Relaxed structures from a DFT study of vanadium on Mo's site beside a vacancy of Te in free-standing monolayer 2H-MoTe2

They can include metastable forms and reference structures, such as a clean host or a free molecule. Learned potentials proposed many of the starting structures, and made any amorphous part.

A slab (Mo35Te71V, charge -2, net moment 1 μB), relaxed in HSE06:
107
Lattice="21.0747 0 0 -10.5374 18.2512 0 0 0 20" pbc="T T F"
Te 8.769 5.067 8.143
Te 12.305 5.07 8.143
Te 7.016 8.108 8.141
Te 14.058 8.109 8.144
Te -1.751 11.144 8.146
Te 1.752 11.144 8.144
Te 8.781 11.17 8.145
Te 12.294 11.173 8.149
Te 3.514 14.197 8.147
Te 7.021 14.207 8.147
Te -1.755 17.234 8.145
Te 1.764 17.235 8.142
Te 3.432 2.028 8.214
Te 7.002 2.02 8.159
Te 10.539 2.025 8.16
Te 14.073 2.025 8.157
Te 17.64 2.026 8.197
Te -1.721 5.016 8.191
Te 1.71 5.012 8.191
Te 5.228 5.054 8.202
Te 15.846 5.054 8.211
Te -3.498 8.098 8.158
Te -0.002 8.071 8.215
Te 3.496 8.096 8.154
Te 10.538 8.117 8.157
Te -5.262 11.153 8.164
Te 5.261 11.152 8.161
Te -7.02 14.212 8.151
Te -3.511 14.195 8.152
Te 0.003 14.19 8.16
Te 10.534 14.251 8.222
Te -5.277 17.241 8.188
Te -8.826 17.311 8.248
Te 5.298 17.252 8.206
Te 8.819 17.299 8.222
Mo 14.022 0.003 9.947
Mo 8.77 3.045 9.933
Mo 12.307 3.048 9.933
Mo 7.029 6.094 9.937
Mo 10.536 6.071 9.927
Mo 14.041 6.095 9.941
Mo 1.776 9.141 9.95
Mo 5.262 9.11 9.934
Mo 8.764 9.136 9.928
Mo 12.309 9.137 9.93
Mo 15.812 9.111 9.939
Mo -7.021 12.178 9.939
Mo -3.488 12.169 9.938
Mo 0.002 12.15 9.937
Mo 3.49 12.171 9.935
Mo 7.024 12.174 9.936
Mo 10.533 12.159 9.943
Mo -1.756 15.211 9.936
Mo 1.765 15.213 9.935
Mo -3.483 18.245 9.949
Mo 0.006 18.23 9.933
Mo 3.554 0.013 10.002
Mo 17.578 0.039 9.997
Mo 5.265 3.006 9.97
Mo 15.814 2.996 9.973
Mo -0.005 6.024 10
Mo -3.457 6.112 9.978
Mo 3.456 6.106 9.97
Mo -1.777 9.143 9.953
Mo -8.713 15.207 9.98
Mo -5.256 15.186 9.954
Mo 5.261 15.178 9.95
Mo 8.703 15.22 9.978
Mo 1.82 3.126 10.095
Mo 19.221 3.126 10.09
V 10.494 18.089 10.124
Te -0.003 1.997 11.709
Te 7.042 2.02 11.739
Te 10.538 2.025 11.703
Te 14.03 2.022 11.741
Te 5.259 5.07 11.712
Te 8.779 5.07 11.719
Te 12.291 5.071 11.721
Te 15.814 5.069 11.711
Te 0 8.118 11.719
Te 3.516 8.13 11.746
Te 7.023 8.114 11.722
Te 10.536 8.115 11.697
Te 14.048 8.116 11.726
Te -5.261 11.153 11.71
Te -1.751 11.161 11.739
Te 1.754 11.159 11.736
Te 5.261 11.15 11.706
Te 8.777 11.156 11.724
Te 12.296 11.16 11.723
Te -3.496 14.187 11.731
Te 0.004 14.191 11.711
Te 3.5 14.188 11.732
Te 10.534 14.215 11.708
Te -5.231 17.219 11.747
Te -1.74 17.229 11.732
Te 1.75 17.229 11.733
Te 5.253 17.23 11.721
Te 3.553 2.02 11.827
Te 17.519 2.023 11.841
Te -3.516 8.135 11.752
Te -6.996 14.177 11.761
Te 6.993 14.17 11.759
Te -8.726 17.205 11.829
Te 8.727 17.194 11.848
Te -1.767 5.115 11.859
Te 1.768 5.116 11.85

A slab (Mo35Te71V, charge -2, net moment 3 μB), relaxed in HSE06:
107
Lattice="21.0747 0 0 -10.5374 18.2512 0 0 0 20" pbc="T T F"
Te 3.585 2.012 8.14
Te 17.489 2.012 8.139
Te -1.769 5.128 8.139
Te 1.77 5.127 8.141
Te -8.714 17.189 8.149
Te 8.714 17.189 8.148
Te 7.055 2.017 8.247
Te 14.02 2.017 8.246
Te -3.517 8.139 8.238
Te 3.518 8.139 8.237
Te -6.987 14.169 8.23
Te 6.989 14.169 8.229
Te 10.537 2.022 8.297
Te 5.26 5.066 8.297
Te 8.784 5.071 8.269
Te 12.292 5.071 8.269
Te 15.816 5.066 8.296
Te 0 8.119 8.284
Te 7.027 8.116 8.268
Te 10.538 8.119 8.304
Te 14.049 8.116 8.268
Te -5.262 11.153 8.296
Te -1.752 11.16 8.257
Te 1.752 11.16 8.257
Te 5.263 11.152 8.296
Te 8.78 11.163 8.271
Te 12.296 11.163 8.271
Te -3.494 14.185 8.261
Te 0 14.189 8.288
Te 3.494 14.184 8.26
Te 10.538 14.232 8.314
Te -5.238 17.22 8.277
Te -1.742 17.224 8.26
Te 1.742 17.224 8.259
Te 5.238 17.22 8.275
Te 0 1.98 8.424
Mo 1.926 3.128 9.903
Mo 19.147 3.131 9.902
V 10.537 17.99 9.882
Mo 3.519 0.041 9.997
Mo 7.069 0.004 10.048
Mo 14.005 0.004 10.047
Mo 17.555 0.04 9.996
Mo 5.274 2.973 10.024
Mo 15.801 2.973 10.023
Mo 0 6.024 10.001
Mo -3.448 6.127 10.019
Mo 3.449 6.127 10.02
Mo -1.785 9.146 10.044
Mo 1.786 9.145 10.044
Mo -8.672 15.226 10.024
Mo -5.254 15.162 10.047
Mo 5.255 15.162 10.045
Mo 8.674 15.225 10.023
Mo 8.765 3.05 10.061
Mo 12.31 3.05 10.06
Mo 7.044 6.097 10.054
Mo 10.538 6.065 10.066
Mo 14.032 6.097 10.054
Mo 5.263 9.102 10.059
Mo 8.76 9.143 10.066
Mo 12.316 9.143 10.066
Mo 15.813 9.102 10.059
Mo 0 12.146 10.059
Mo -7.029 12.182 10.061
Mo -3.482 12.174 10.061
Mo 3.483 12.174 10.06
Mo 7.031 12.182 10.061
Mo 10.538 12.154 10.057
Mo -1.763 15.211 10.061
Mo 1.764 15.212 10.061
Mo 0 18.219 10.062
Te 3.463 2.02 11.815
Te 7.015 2.019 11.845
Te 10.538 2.023 11.828
Te 14.06 2.019 11.844
Te 17.612 2.02 11.814
Te -1.733 5.017 11.804
Te 1.733 5.017 11.804
Te 5.229 5.05 11.771
Te 15.847 5.05 11.77
Te -3.499 8.102 11.847
Te 0 8.075 11.776
Te 3.5 8.102 11.847
Te 10.538 8.119 11.831
Te -5.261 11.151 11.827
Te 5.262 11.151 11.827
Te 0.001 14.188 11.834
Te 10.538 14.265 11.758
Te -5.282 17.243 11.785
Te 5.282 17.243 11.783
Te -8.811 17.299 11.78
Te 8.81 17.298 11.779
Te 8.772 5.069 11.854
Te 12.304 5.069 11.854
Te 7.018 8.108 11.854
Te 14.058 8.108 11.854
Te -1.75 11.144 11.854
Te 1.751 11.144 11.854
Te 8.783 11.173 11.854
Te 12.293 11.173 11.854
Te -7.01 14.204 11.861
Te -3.507 14.192 11.853
Te 3.508 14.193 11.852
Te 7.011 14.204 11.861
Te -1.756 17.23 11.857
Te 1.757 17.231 11.856

A slab (Mo35Te71V, charge -2, net moment 1 μB), relaxed in HSE06:
107
Lattice="21.0747 0 0 -10.5374 18.2512 0 0 0 20" pbc="T T F"
Te 3.558 1.987 8.105
Te 17.512 1.997 8.111
Te -1.761 5.099 8.103
Te 1.754 5.086 8.105
Te -8.742 17.23 8.129
Te 8.744 17.234 8.137
Te 7.064 2.008 8.165
Te 14.006 2.008 8.163
Te 8.776 5.071 8.19
Te 12.295 5.071 8.191
Te -3.513 8.148 8.159
Te 3.513 8.14 8.16
Te 7.023 8.109 8.19
Te 14.052 8.112 8.19
Te -1.746 11.155 8.179
Te 1.75 11.155 8.179
Te 8.783 11.166 8.194
Te 12.294 11.166 8.194
Te -6.982 14.174 8.158
Te -3.494 14.188 8.184
Te 3.496 14.187 8.184
Te 6.987 14.174 8.161
Te -1.744 17.22 8.18
Te 1.744 17.22 8.181
Te 10.534 2.018 8.27
Te 5.222 5.041 8.337
Te 15.846 5.047 8.33
Te 0.002 8.071 8.323
Te 10.537 8.118 8.266
Te -5.257 11.156 8.269
Te 5.26 11.151 8.269
Te 0 14.186 8.26
Te 10.541 14.26 8.336
Te -5.264 17.238 8.312
Te 5.262 17.236 8.305
Mo 7.132 0.035 10.001
Mo 13.947 0.034 10
Mo 3.44 0.087 10.002
Mo 17.628 0.075 10
Te -0.02 1.989 10.002
Mo 5.309 2.86 10.001
Mo 15.753 2.871 9.999
Mo 8.732 3.067 10.001
Mo 12.337 3.065 10
Mo 2.211 3.283 10
Mo 18.854 3.304 9.999
Mo -0.001 5.899 9.997
Mo 10.536 6.029 10
Mo 7.082 6.118 10
Mo 13.992 6.121 9.999
Mo -3.376 6.207 9.998
Mo 3.364 6.198 9.999
Mo 5.26 9.062 10
Mo 15.815 9.068 9.999
Mo -1.839 9.177 9.998
Mo 1.844 9.177 9.998
Mo 8.728 9.159 10.001
Mo 12.346 9.16 10
Mo 0.003 12.105 9.999
Mo 10.539 12.113 10.002
Mo -3.438 12.196 10
Mo 3.443 12.195 10
Mo 7.06 12.198 10.001
Mo 14.016 12.2 10.001
Mo -5.249 15.103 10.002
Mo 5.249 15.107 10.001
Mo -8.589 15.243 10.004
Mo -1.793 15.229 10
Mo 1.796 15.227 10
Mo 8.6 15.246 10.003
V 10.554 17.633 10.005
Mo 0 18.171 10
Te 10.535 2.018 11.731
Te 5.222 5.042 11.664
Te 15.846 5.048 11.668
Te 0.002 8.07 11.672
Te 10.537 8.118 11.735
Te -5.256 11.154 11.732
Te 5.259 11.15 11.731
Te 0.001 14.184 11.74
Te 10.54 14.26 11.671
Te -5.264 17.238 11.692
Te 5.261 17.236 11.696
Te 7.064 2.008 11.837
Te 14.007 2.008 11.836
Te 8.776 5.072 11.81
Te 12.296 5.071 11.808
Te -3.512 8.147 11.838
Te 3.512 8.141 11.838
Te 7.022 8.109 11.81
Te 14.053 8.112 11.809
Te -1.745 11.153 11.818
Te 1.75 11.154 11.819
Te 8.782 11.165 11.808
Te 12.295 11.165 11.809
Te -6.981 14.172 11.847
Te -3.492 14.186 11.817
Te 3.495 14.186 11.816
Te 6.984 14.173 11.843
Te -1.743 17.22 11.821
Te 1.745 17.219 11.819
Te 3.556 1.99 11.897
Te 17.513 1.999 11.888
Te -1.76 5.099 11.893
Te 1.752 5.088 11.893
Te -8.741 17.231 11.878
Te 8.741 17.235 11.869

A slab (Mo35Te71V, charge -2, net moment 5 μB), relaxed in HSE06:
107
Lattice="21.0747 0 0 -10.5374 18.2512 0 0 0 20" pbc="T T F"
Te 3.642 1.947 8.081
Te 17.428 1.998 8.131
Te -1.771 5.14 8.144
Te -8.67 17.201 8.109
Te 7.105 1.993 8.176
Te 10.536 2.01 8.244
Te 13.98 2.007 8.206
Te 1.708 5.081 8.19
Te 8.774 5.07 8.211
Te 12.278 5.073 8.223
Te -3.523 8.137 8.21
Te -0.001 8.144 8.228
Te 3.511 8.123 8.191
Te 7.015 8.109 8.214
Te 10.525 8.122 8.243
Te 14.039 8.12 8.217
Te -5.255 11.151 8.234
Te -1.744 11.155 8.208
Te 1.766 11.157 8.215
Te 5.271 11.155 8.235
Te 8.778 11.176 8.22
Te 12.29 11.168 8.217
Te -6.968 14.157 8.175
Te -3.475 14.175 8.201
Te 0.016 14.181 8.234
Te 3.515 14.189 8.222
Te 7.015 14.206 8.205
Te -1.718 17.204 8.197
Te 1.746 17.214 8.213
Te 5.214 17.224 8.236
Te 8.736 17.308 8.239
Te 5.235 5.018 8.301
Te 15.794 5.063 8.283
Te 10.558 14.257 8.282
Te -5.217 17.217 8.283
Mo 7.143 0.007 10.004
Mo 3.528 0.055 10
Mo 17.436 0.065 10.019
Te -0.033 2.022 10.003
Mo 5.355 2.87 10.001
Mo 8.778 3.045 10.008
Mo 12.282 3.044 10.017
Mo 15.708 2.966 10.02
Mo 2.295 3.161 10
Mo 18.792 3.288 10.016
Mo -3.486 6.146 10.013
Mo -0.055 6.133 10.007
Mo 3.43 6.148 10.002
Mo 7.046 6.091 10.004
Mo 10.522 6.07 10.01
Mo 14.009 6.107 10.014
Mo 1.786 9.144 10.006
Mo 5.257 9.111 10.005
Mo 8.752 9.147 10.007
Mo 12.3 9.145 10.009
Mo 15.799 9.122 10.009
Mo -1.773 9.155 10.008
Mo 0.008 12.148 10.009
Mo -7.017 12.172 10.005
Mo -3.474 12.171 10.006
Mo 3.504 12.172 10.011
Mo 7.024 12.189 10.01
Mo 10.54 12.169 10.007
Mo -5.23 15.119 10.002
Mo -8.62 15.195 10.004
Mo -1.747 15.201 10.008
Mo 1.77 15.204 10.015
Mo 5.261 15.192 10.017
Mo 8.703 15.233 10.013
V 10.72 17.702 10.007
Mo 0.006 18.201 10.013
Mo 3.45 18.246 10.02
Te 5.233 5.016 11.702
Te 10.565 14.257 11.733
Te -5.219 17.217 11.72
Te 7.099 1.992 11.832
Te 10.529 2.011 11.782
Te 13.977 2.009 11.833
Te 1.712 5.078 11.814
Te 8.769 5.071 11.804
Te 12.274 5.077 11.805
Te 15.795 5.069 11.751
Te -3.522 8.143 11.81
Te 0.001 8.145 11.785
Te 3.511 8.119 11.816
Te 7.013 8.107 11.796
Te 10.524 8.124 11.775
Te 14.038 8.126 11.804
Te 5.271 11.15 11.783
Te -5.255 11.155 11.778
Te -1.746 11.156 11.806
Te 1.764 11.152 11.802
Te 8.781 11.174 11.797
Te 12.293 11.17 11.796
Te -6.967 14.158 11.831
Te -3.48 14.175 11.809
Te 0.01 14.178 11.787
Te 3.514 14.184 11.807
Te 7.019 14.202 11.823
Te -1.726 17.204 11.82
Te 1.74 17.212 11.82
Te 5.215 17.222 11.803
Te 8.746 17.308 11.788
Te 3.64 1.946 11.919
Te 17.432 1.999 11.907
Te -1.764 5.145 11.88
Te -8.664 17.202 11.897

A slab (Mo35Te71V, charge -2, net moment 1 μB), relaxed in HSE06:
107
Lattice="21.0747 0 0 -10.5374 18.2512 0 0 0 20" pbc="T T F"
Te -1.765 5.115 8.141
Te 1.768 5.118 8.147
Te 8.725 17.189 8.148
Te 3.553 2.017 8.173
Te 17.52 2.02 8.159
Te -3.516 8.133 8.249
Te -6.993 14.174 8.237
Te 6.991 14.167 8.237
Te -8.725 17.2 8.167
Te -0.002 1.993 8.293
Te 7.041 2.018 8.261
Te 10.538 2.023 8.298
Te 14.031 2.021 8.259
Te 5.258 5.068 8.289
Te 8.779 5.068 8.283
Te 12.292 5.069 8.28
Te 15.816 5.068 8.291
Te -0.001 8.117 8.283
Te 3.515 8.13 8.253
Te 7.024 8.112 8.277
Te 10.536 8.113 8.301
Te 14.049 8.114 8.275
Te 5.26 11.148 8.293
Te -5.26 11.151 8.29
Te -1.751 11.16 8.263
Te 1.753 11.158 8.265
Te 8.776 11.153 8.274
Te 12.297 11.158 8.277
Te -3.495 14.185 8.269
Te 0.004 14.19 8.289
Te 3.499 14.187 8.268
Te 10.534 14.212 8.289
Te -5.23 17.217 8.253
Te -1.74 17.227 8.269
Te 1.749 17.228 8.268
Te 5.251 17.229 8.279
Mo 1.823 3.129 9.904
Mo 19.221 3.124 9.909
V 10.494 18.079 9.87
Mo 3.553 0.01 9.997
Mo 17.58 0.036 10.002
Mo 5.263 3.003 10.03
Mo 15.815 2.993 10.028
Mo -0.003 6.021 10.002
Mo -3.455 6.11 10.024
Mo 3.455 6.107 10.029
Mo -1.778 9.141 10.048
Mo -8.711 15.204 10.017
Mo -5.256 15.183 10.046
Mo 5.261 15.174 10.049
Mo 8.701 15.216 10.018
Mo 14.021 0.003 10.054
Mo 8.769 3.041 10.068
Mo 12.308 3.045 10.068
Mo 7.029 6.093 10.063
Mo 10.537 6.07 10.073
Mo 14.041 6.092 10.06
Mo 1.777 9.139 10.05
Mo 5.262 9.107 10.065
Mo 8.765 9.134 10.071
Mo 12.308 9.134 10.07
Mo 15.812 9.109 10.062
Mo -7.02 12.177 10.061
Mo -3.489 12.167 10.063
Mo 0.001 12.151 10.064
Mo 3.49 12.171 10.065
Mo 7.024 12.173 10.062
Mo 10.532 12.157 10.055
Mo -1.756 15.209 10.065
Mo 1.764 15.211 10.066
Mo -3.483 18.244 10.052
Mo 0.005 18.228 10.069
Te -8.828 17.307 11.749
Te 3.429 2.025 11.784
Te 7.001 2.018 11.842
Te 10.539 2.023 11.841
Te 14.074 2.023 11.845
Te 17.643 2.022 11.801
Te -1.718 5.013 11.81
Te 1.712 5.012 11.811
Te 5.226 5.052 11.797
Te 15.848 5.052 11.79
Te -3.498 8.096 11.844
Te -0.002 8.07 11.785
Te 3.496 8.095 11.847
Te 10.537 8.116 11.844
Te -5.262 11.152 11.837
Te 5.262 11.151 11.838
Te 12.293 11.172 11.849
Te -7.021 14.211 11.849
Te -3.511 14.194 11.849
Te 0.003 14.189 11.842
Te 10.534 14.25 11.775
Te -5.278 17.239 11.812
Te 5.298 17.25 11.792
Te 8.82 17.294 11.775
Te 8.769 5.066 11.856
Te 12.304 5.068 11.857
Te 7.016 8.107 11.859
Te 14.058 8.108 11.856
Te -1.751 11.143 11.855
Te 1.752 11.143 11.856
Te 8.781 11.168 11.853
Te 3.514 14.195 11.853
Te 7.021 14.205 11.852
Te -1.756 17.232 11.856
Te 1.764 17.233 11.859

A slab (Mo35Te71V, charge +2, net moment 1 μB), relaxed in HSE06:
107
Lattice="21.0747 0 0 -10.5374 18.2512 0 0 0 20" pbc="T T F"
Te -8.752 17.181 8.125
Te 8.754 17.182 8.126
Te 7.046 2.043 8.242
Te 14.03 2.043 8.244
Te 3.553 2.055 8.177
Te 17.524 2.058 8.178
Te -1.795 5.12 8.169
Te 1.795 5.122 8.168
Te 10.538 14.155 8.245
Te 10.538 2.038 8.288
Te 5.266 5.082 8.308
Te 8.785 5.08 8.268
Te 12.291 5.08 8.269
Te 15.809 5.081 8.31
Te -3.525 8.135 8.255
Te 0 8.092 8.321
Te 3.525 8.135 8.254
Te 7.032 8.116 8.27
Te 10.538 8.105 8.287
Te 14.044 8.116 8.27
Te -5.266 11.15 8.286
Te 5.266 11.15 8.285
Te 8.781 11.134 8.266
Te 12.294 11.134 8.266
Te -1.757 11.161 8.264
Te 1.758 11.161 8.264
Te -7.024 14.168 8.255
Te -3.513 14.199 8.258
Te 0.001 14.2 8.285
Te 3.514 14.199 8.258
Te 7.024 14.168 8.254
Te -1.753 17.243 8.257
Te 1.754 17.244 8.257
Te -5.271 17.256 8.28
Te 5.273 17.258 8.282
Te 0.001 2.008 8.587
V 10.54 17.953 9.89
Mo 7.043 0.037 10.046
Mo 14.032 0.039 10.047
Mo 3.42 0.056 9.997
Mo 17.659 0.059 9.998
Mo 5.267 2.991 10.045
Mo 15.81 2.99 10.047
Mo 1.905 3.181 9.973
Mo 19.171 3.179 9.975
Mo 0 5.942 10.03
Mo -5.283 15.199 10.044
Mo 5.284 15.199 10.044
Mo 8.802 15.218 10.022
Mo 12.273 15.218 10.022
Mo 8.763 3.059 10.062
Mo 12.313 3.059 10.063
Mo -3.448 6.117 10.059
Mo 3.449 6.117 10.058
Mo 7.045 6.103 10.067
Mo 10.537 6.072 10.071
Mo 14.029 6.103 10.068
Mo -1.796 9.14 10.06
Mo 1.797 9.139 10.06
Mo 5.272 9.109 10.068
Mo 8.778 9.126 10.07
Mo 12.297 9.126 10.071
Mo 15.803 9.109 10.068
Mo -3.502 12.183 10.062
Mo 0 12.153 10.061
Mo 3.503 12.183 10.062
Mo 7.041 12.159 10.061
Mo 10.537 12.153 10.055
Mo 14.034 12.16 10.061
Mo -1.776 15.226 10.056
Mo 1.777 15.226 10.057
Mo 0.001 18.241 10.058
Te 3.475 2.044 11.834
Te 10.538 2.032 11.836
Te 17.602 2.044 11.837
Te 5.254 5.066 11.803
Te 15.821 5.067 11.805
Te 0 8.062 11.783
Te -5.268 11.159 11.843
Te 5.269 11.158 11.843
Te -7.045 14.203 11.833
Te 0.001 14.205 11.831
Te 7.046 14.202 11.833
Te 10.538 14.194 11.825
Te -8.83 17.284 11.809
Te -5.31 17.277 11.78
Te 5.312 17.278 11.779
Te 8.833 17.282 11.807
Te 7.027 2.033 11.86
Te 14.049 2.033 11.861
Te -1.748 5.058 11.875
Te 1.749 5.058 11.875
Te 8.78 5.072 11.867
Te 12.295 5.072 11.867
Te -3.515 8.124 11.87
Te 3.515 8.124 11.869
Te 7.028 8.114 11.869
Te 10.537 8.106 11.857
Te 14.047 8.114 11.87
Te 8.785 11.149 11.861
Te 12.29 11.149 11.861
Te -1.756 11.159 11.86
Te 1.757 11.159 11.859
Te -3.525 14.212 11.851
Te 3.526 14.212 11.851
Te -1.764 17.247 11.851
Te 1.765 17.247 11.851

A slab (Mo35Te71V, charge +1), relaxed in HSE06:
107
Lattice="21.0747 0 0 -10.5374 18.2512 0 0 0 20" pbc="T T F"
Te -8.749 17.185 8.121
Te 8.748 17.185 8.121
Te 7.047 2.039 8.237
Te 14.026 2.039 8.236
Te 3.563 2.055 8.159
Te 17.511 2.055 8.159
Te -1.79 5.094 8.17
Te 1.788 5.094 8.17
Te -3.522 8.131 8.24
Te 3.521 8.131 8.24
Te -1.753 11.152 8.248
Te 1.752 11.152 8.248
Te 8.78 11.155 8.245
Te 12.294 11.155 8.245
Te -6.996 14.17 8.212
Te -3.503 14.195 8.242
Te 3.501 14.195 8.242
Te 6.995 14.17 8.212
Te -1.754 17.241 8.245
Te 1.752 17.241 8.244
Te 10.537 2.037 8.304
Te 5.263 5.078 8.331
Te 8.784 5.084 8.255
Te 12.289 5.084 8.255
Te 15.81 5.078 8.331
Te -0.001 8.073 8.337
Te 7.029 8.12 8.254
Te 10.537 8.122 8.306
Te 14.044 8.12 8.253
Te -5.267 11.153 8.305
Te 5.266 11.153 8.305
Te -0.001 14.196 8.298
Te 10.537 14.213 8.331
Te -5.286 17.254 8.317
Te 5.284 17.254 8.316
Te -0.001 1.925 8.81
V 10.536 17.831 9.902
Mo 7.069 0.043 10.045
Mo 14.004 0.043 10.045
Mo 3.388 0.104 9.999
Mo 17.686 0.104 9.999
Mo 5.266 2.962 10.046
Mo 15.807 2.962 10.046
Mo 1.966 3.164 9.991
Mo 19.108 3.165 9.991
Mo -0.001 5.91 10.034
Mo 10.537 12.12 10.047
Mo -5.278 15.149 10.039
Mo 5.276 15.149 10.039
Mo -8.662 15.269 10.019
Mo 8.661 15.269 10.019
Mo 8.747 3.074 10.058
Mo 12.327 3.074 10.058
Mo -3.428 6.132 10.054
Mo 3.426 6.131 10.054
Mo 7.066 6.117 10.06
Mo 10.537 6.059 10.063
Mo 14.007 6.117 10.06
Mo -1.812 9.144 10.054
Mo 1.811 9.144 10.054
Mo 5.269 9.085 10.06
Mo 15.804 9.085 10.06
Mo 8.747 9.155 10.061
Mo 12.327 9.155 10.061
Mo -0.001 12.127 10.054
Mo -3.472 12.19 10.054
Mo 3.471 12.19 10.054
Mo 7.061 12.196 10.051
Mo 14.013 12.196 10.052
Mo -1.79 15.234 10.051
Mo 1.789 15.234 10.051
Mo -0.001 18.216 10.054
Te 10.537 14.247 11.727
Te -5.323 17.267 11.74
Te 5.322 17.268 11.74
Te 10.537 2.033 11.811
Te 5.254 5.068 11.776
Te 15.82 5.068 11.775
Te -0.001 8.055 11.76
Te 10.537 8.125 11.82
Te -5.27 11.162 11.806
Te 5.269 11.162 11.806
Te -0.001 14.199 11.807
Te -8.832 17.277 11.819
Te 8.83 17.277 11.819
Te 3.498 2.031 11.869
Te 7.033 2.03 11.863
Te 14.04 2.03 11.863
Te 17.575 2.031 11.868
Te -1.757 5.049 11.879
Te 1.755 5.049 11.879
Te 8.781 5.08 11.868
Te 12.292 5.08 11.868
Te -3.515 8.124 11.871
Te 3.514 8.124 11.871
Te 7.027 8.12 11.869
Te 14.047 8.12 11.869
Te -1.754 11.152 11.861
Te 1.752 11.152 11.861
Te 8.784 11.169 11.863
Te 12.29 11.169 11.863
Te -7.017 14.201 11.863
Te -3.515 14.205 11.855
Te 3.513 14.205 11.854
Te 7.016 14.202 11.862
Te -1.763 17.242 11.857
Te 1.762 17.242 11.857

A slab (Mo35Te71V, net moment 3 μB), relaxed in HSE06:
107
Lattice="21.0747 0 0 -10.5374 18.2512 0 0 0 20" pbc="T T F"
Te -1.771 5.15 8.125
Te -8.708 17.174 8.138
Te 3.539 2.033 8.22
Te 17.526 2.012 8.206
Te 1.785 5.105 8.191
Te 5.22 17.215 8.246
Te 8.705 17.188 8.174
Te 0 2.005 8.338
Te 7.04 2.031 8.27
Te 10.536 2.03 8.294
Te 14.034 2.027 8.271
Te 5.271 5.078 8.292
Te 8.784 5.075 8.296
Te 12.296 5.072 8.294
Te 15.812 5.078 8.282
Te -3.522 8.131 8.275
Te 0.005 8.119 8.293
Te 3.522 8.119 8.277
Te 7.03 8.115 8.29
Te 10.539 8.111 8.301
Te 14.048 8.115 8.287
Te 5.262 11.142 8.292
Te 8.781 11.147 8.291
Te 12.301 11.145 8.29
Te -5.264 11.15 8.296
Te -1.757 11.16 8.281
Te 1.754 11.155 8.282
Te -7.007 14.169 8.272
Te -3.507 14.189 8.286
Te -0.004 14.191 8.293
Te 3.498 14.183 8.282
Te 7.003 14.166 8.261
Te 10.544 14.18 8.261
Te -5.241 17.229 8.268
Te -1.75 17.234 8.284
Te 1.741 17.232 8.283
Mo 1.779 3.131 9.949
Mo -1.806 3.207 9.911
V 10.595 18.034 9.865
Mo 3.509 0.011 10.008
Mo 15.812 3.031 10.039
Mo -0.006 6.015 10.018
Mo -3.461 6.084 10.042
Mo -8.769 15.214 10.03
Mo 8.77 15.188 10.023
Mo 6.982 18.228 10.01
Mo 7.034 0.009 10.064
Mo 5.272 3.029 10.05
Mo 8.775 3.043 10.077
Mo 12.299 3.04 10.076
Mo 3.476 6.086 10.061
Mo 7.026 6.094 10.079
Mo 10.541 6.082 10.084
Mo 14.059 6.092 10.073
Mo -1.77 9.132 10.064
Mo 1.776 9.129 10.068
Mo 5.269 9.114 10.08
Mo 8.779 9.126 10.084
Mo 12.3 9.124 10.084
Mo 15.804 9.118 10.079
Mo -7.021 12.162 10.079
Mo -3.505 12.167 10.08
Mo -0.002 12.157 10.077
Mo 3.504 12.161 10.077
Mo 7.016 12.161 10.072
Mo 10.544 12.168 10.068
Mo -5.268 15.205 10.063
Mo -1.761 15.21 10.077
Mo 1.754 15.207 10.075
Mo 5.26 15.207 10.055
Mo -0.003 18.249 10.077
Mo 3.505 18.249 10.06
Te 3.446 2.042 11.792
Te 14.074 2.027 11.849
Te 17.65 2.026 11.771
Te 1.715 5.03 11.84
Te 5.249 5.061 11.836
Te 15.844 5.06 11.825
Te 0.001 8.069 11.809
Te -7.039 14.212 11.848
Te 7.032 14.206 11.842
Te 10.54 14.225 11.824
Te 5.266 17.236 11.839
Te -8.821 17.306 11.797
Te -5.291 17.258 11.826
Te 8.818 17.287 11.752
Te 7.011 2.028 11.859
Te 10.538 2.029 11.862
Te -1.716 5.032 11.857
Te 8.778 5.069 11.868
Te 12.307 5.068 11.865
Te -3.503 8.094 11.852
Te 3.507 8.099 11.863
Te 7.025 8.112 11.875
Te 10.539 8.112 11.87
Te 14.055 8.107 11.873
Te -1.754 11.145 11.867
Te 1.754 11.145 11.867
Te 5.265 11.15 11.863
Te -5.265 11.151 11.865
Te 8.784 11.164 11.861
Te 12.293 11.159 11.867
Te -3.52 14.2 11.863
Te -0.003 14.192 11.861
Te 3.516 14.195 11.857
Te -1.763 17.24 11.863
Te 1.758 17.238 11.86
